Relaxed structures: P63/mmc K3P(10-10) on Pnma GdScO3(110)

1 cell of K3P(10-10) on 1 of GdScO3(110), with [1-210] along [001]; the film is strained by −1.9% and −3.4% in the plane and +2.4% along its normal. The learned potential PET-MAD placed the film on the substrate, for up to three pairs of terminations. DFT then relaxed up to 6 Å on each side of the interface, with the rest of the substrate held and the rest of the film rigid, and the same atoms of each slab alone.

The interface (16 Gd, 30 K, 48 O, 10 P and 16 Sc atoms), relaxed in r2SCAN+rVV10:
120
Lattice="5.4513 0 0 0 9.773 0 0 0 57.6" pbc="T T F"
Gd 5.375 0.521 7.259
O 0.87 8.329 7.347
O 3.296 0.3 7.432
O 4.714 2.641 7.756
Sc 2.9 2.1 8.427
Sc 0.083 6.921 8.455
O 1.106 0.939 9.003
Gd 2.503 8.824 9.125
O 2.061 3.769 9.199
O 4.594 5.444 9.516
O 1.663 6.761 9.584
O 4.682 8.322 9.649
Gd 0.001 3.383 9.721
O 3.759 1.384 10.081
Sc 2.783 5.214 10.489
Sc 5.447 0.323 10.717
O 1.646 9.017 11.217
O 0.696 2.107 11.536
Gd 0.11 6.95 11.516
O 3.778 3.768 11.71
O 1.114 4.98 11.827
O 3.432 6.636 12.017
Gd 2.821 1.779 12.093
O 4.394 9.528 12.363
Sc 0 3.542 12.903
Sc 2.726 8.429 12.903
O 1.041 7.361 13.503
O 2.046 0.432 13.822
Gd 2.626 5.353 13.775
O 4.41 2.096 14.024
O 1.685 3.303 14.105
O 4.771 4.967 14.307
Gd 5.352 0.046 14.354
O 3.767 7.811 14.625
Sc 2.726 1.857 15.226
Sc 0 6.743 15.226
O 1.685 5.675 15.826
Gd 0.1 3.667 16.098
O 0.68 8.519 16.145
O 3.767 0.41 16.347
O 1.041 1.617 16.428
O 3.406 3.281 16.63
Gd 2.825 8.133 16.677
O 4.41 6.126 16.948
Sc 0 0.171 17.549
Sc 2.726 5.057 17.549
O 1.041 3.989 18.149
Gd 2.626 1.981 18.42
O 2.046 6.834 18.468
O 4.41 8.498 18.67
O 1.685 9.704 18.751
O 4.771 1.595 18.953
Gd 5.352 6.447 19
O 3.767 4.44 19.271
Sc 0 3.372 19.872
Sc 2.726 8.258 19.872
O 1.656 2.278 20.456
Gd 0.118 0.227 20.66
O 0.656 5.128 20.819
O 3.814 6.856 21.021
O 1.06 7.965 21.044
O 3.42 9.714 21.199
Gd 2.827 4.832 21.381
O 4.351 2.848 21.604
Sc 2.741 1.703 22.091
Sc 0.042 6.521 22.309
O 1.143 0.544 22.643
Gd 2.723 8.34 22.962
O 1.943 3.409 23.208
O 1.846 6.249 23.241
O 4.289 5.125 23.394
O 4.838 8.049 23.57
Gd 5.176 3.057 23.736
O 3.931 1.059 23.769
Sc 0.252 9.743 24.251
Sc 2.547 4.773 24.546
O 2.013 9.017 24.994
O 0.706 1.632 25.378
O 3.677 3.394 25.506
Gd 2.859 1.305 25.674
K 4.402 6.745 25.672
P 1.361 5.655 27.158
K 1.024 8.781 27.373
K 0.621 2.609 27.609
K 3.727 4.109 28.058
P 3.502 0.771 28.592
K 3.664 7.294 29.009
K 0.834 0.841 30.402
K 0.95 5.596 30.413
K 3.62 2.756 32.059
P 3.621 5.983 32.136
K 3.621 9.21 32.059
P 0.894 1.097 33.663
K 0.893 4.32 33.738
K 0.897 7.646 33.74
K 3.62 1.097 35.365
K 3.621 5.983 35.438
K 0.895 2.756 37.064
P 0.896 5.983 37.14
K 0.896 9.21 37.063
P 3.62 1.097 38.668
K 3.619 4.32 38.742
K 3.622 7.646 38.745
K 0.895 1.097 40.369
K 0.895 5.983 40.443
K 3.62 2.756 42.068
P 3.621 5.983 42.145
K 3.621 9.21 42.068
P 0.894 1.097 43.673
K 0.893 4.32 43.747
K 0.897 7.646 43.75
K 3.622 1.087 45.315
K 3.618 5.981 45.587
K 0.893 2.762 47.04
K 0.897 9.193 47.048
P 0.891 5.978 47.331
P 3.614 1.092 48.555
K 3.617 4.293 48.918
K 3.626 7.672 48.931
K 0.903 1.098 50.388

The strained slab of P63/mmc K3P(10-10) alone (30 K and 10 P atoms), relaxed in r2SCAN+rVV10:
40
Lattice="5.4513 0 0 0 9.773 0 0 0 38.4" pbc="T T F"
K 3.556 5.948 6.717
K 0.826 2.752 8.172
K 0.822 9.143 8.185
P 0.817 5.943 8.55
P 3.546 1.057 9.773
K 3.548 4.273 10.057
K 3.547 7.613 10.064
K 0.822 1.063 11.514
K 0.826 5.94 11.79
K 3.549 2.724 13.354
P 3.55 5.951 13.431
K 3.55 9.179 13.354
P 0.823 1.066 14.958
K 0.822 4.289 15.033
K 0.825 7.615 15.035
K 3.549 1.066 16.66
K 3.549 5.952 16.733
K 0.823 2.724 18.358
P 0.824 5.951 18.435
K 0.824 9.179 18.358
P 3.548 1.066 19.963
K 3.547 4.289 20.037
K 3.551 7.615 20.04
K 0.823 1.066 21.664
K 0.824 5.952 21.738
K 3.549 2.724 23.363
P 3.55 5.951 23.44
K 3.55 9.179 23.363
P 0.823 1.066 24.968
K 0.822 4.289 25.042
K 0.825 7.615 25.044
K 3.551 1.056 26.61
K 3.546 5.95 26.882
K 0.821 2.731 28.335
K 0.825 9.162 28.343
P 0.82 5.947 28.625
P 3.543 1.061 29.85
K 3.545 4.262 30.213
K 3.554 7.641 30.226
K 0.831 1.066 31.683

The interface (16 Gd, 30 K, 48 O, 10 P and 16 Sc atoms), relaxed in r2SCAN+rVV10:
120
Lattice="5.4513 0 0 0 9.773 0 0 0 57.6" pbc="T T F"
O 0.707 5.683 6.62
Gd 2.661 5.279 7.186
O 3.465 7.31 7.154
O 3.905 3.259 7.335
Sc 5.277 6.836 7.872
Sc 2.583 2.095 8.162
O 1.358 0.517 8.37
O 1.79 3.822 8.833
Gd 2.694 8.535 8.848
O 4.29 5.502 9.097
Gd 5.114 3.49 9.248
O 1.557 6.651 9.201
O 4.806 8.36 9.366
O 3.841 1.464 9.571
Sc 0.119 0.343 10.117
Sc 2.611 5.218 10.292
O 1.7 9.027 10.853
O 0.758 2.154 11.005
Gd 0.074 7.066 11.099
O 3.744 3.739 11.292
O 1.027 5.046 11.534
O 3.398 6.632 11.632
Gd 2.862 1.687 11.675
O 4.422 9.542 11.921
Sc 0 3.542 12.514
Sc 2.726 8.429 12.514
O 1.041 7.361 13.115
O 2.046 0.432 13.433
Gd 2.626 5.353 13.386
O 4.41 2.096 13.635
O 1.685 3.303 13.716
O 4.771 4.967 13.918
Gd 5.352 0.046 13.965
O 3.767 7.811 14.236
Sc 2.726 1.857 14.837
Sc 0 6.743 14.837
O 1.685 5.675 15.437
Gd 0.1 3.667 15.709
O 0.68 8.519 15.756
O 3.767 0.41 15.958
O 1.041 1.617 16.039
O 3.406 3.281 16.241
Gd 2.825 8.133 16.288
O 4.41 6.126 16.559
Sc 0 0.171 17.16
Sc 2.726 5.057 17.16
O 1.041 3.989 17.76
Gd 2.626 1.981 18.032
O 2.046 6.834 18.079
O 4.41 8.498 18.281
O 1.685 9.704 18.362
O 4.771 1.595 18.564
Gd 5.352 6.447 18.611
O 3.767 4.44 18.882
Sc 0 3.372 19.483
Sc 2.726 8.258 19.483
O 1.701 2.299 20.109
Gd 0.126 0.326 20.314
O 0.611 5.13 20.428
O 3.716 6.793 20.557
O 1.001 8.004 20.687
Gd 2.778 4.706 20.911
O 3.455 9.64 20.967
O 4.421 2.71 21.136
Sc 5.315 6.539 21.81
Sc 2.839 1.66 21.898
O 1.114 0.551 22.394
O 2.094 3.381 22.705
Gd 2.443 8.263 22.663
O 4.226 5.084 22.784
O 1.57 6.24 22.926
Gd 5.402 3.234 23.165
O 4.561 7.955 23.273
O 4.089 1.433 23.648
Sc 5.369 9.676 23.83
Sc 2.543 4.938 24.125
O 1.363 8.629 24.612
O 0.742 4.437 24.96
Gd 0.028 6.577 25.177
O 3.381 6.045 25.46
K 2.857 8.537 26.597
K 0.227 3.718 27.451
P 0.231 7.2 27.895
K 0.278 0.578 28.065
K 2.956 5.401 28.073
P 2.991 2.144 29.181
K 3.025 8.589 29.842
K 0.267 2.464 30.974
K 0.272 6.703 31.062
K 2.995 0.794 32.73
K 2.994 4.113 32.73
P 2.995 7.34 32.806
P 0.268 2.455 34.334
K 0.268 5.678 34.409
K 0.271 9.004 34.411
K 2.994 2.454 36.036
K 2.995 7.34 36.109
K 0.27 0.794 37.734
K 0.269 4.113 37.734
P 0.27 7.34 37.811
P 2.994 2.455 39.339
K 2.993 5.678 39.413
K 2.997 9.004 39.416
K 0.269 2.454 41.04
K 0.269 7.34 41.114
K 2.995 0.794 42.739
K 2.994 4.113 42.739
P 2.995 7.34 42.816
P 0.268 2.455 44.343
K 0.268 5.678 44.418
K 0.271 9.004 44.42
K 2.996 2.444 45.986
K 2.992 7.338 46.258
K 0.271 0.778 47.719
K 0.267 4.119 47.711
P 0.265 7.336 48.001
P 2.988 2.449 49.226
K 2.991 5.65 49.589
K 3 9.029 49.602
K 0.277 2.455 51.059
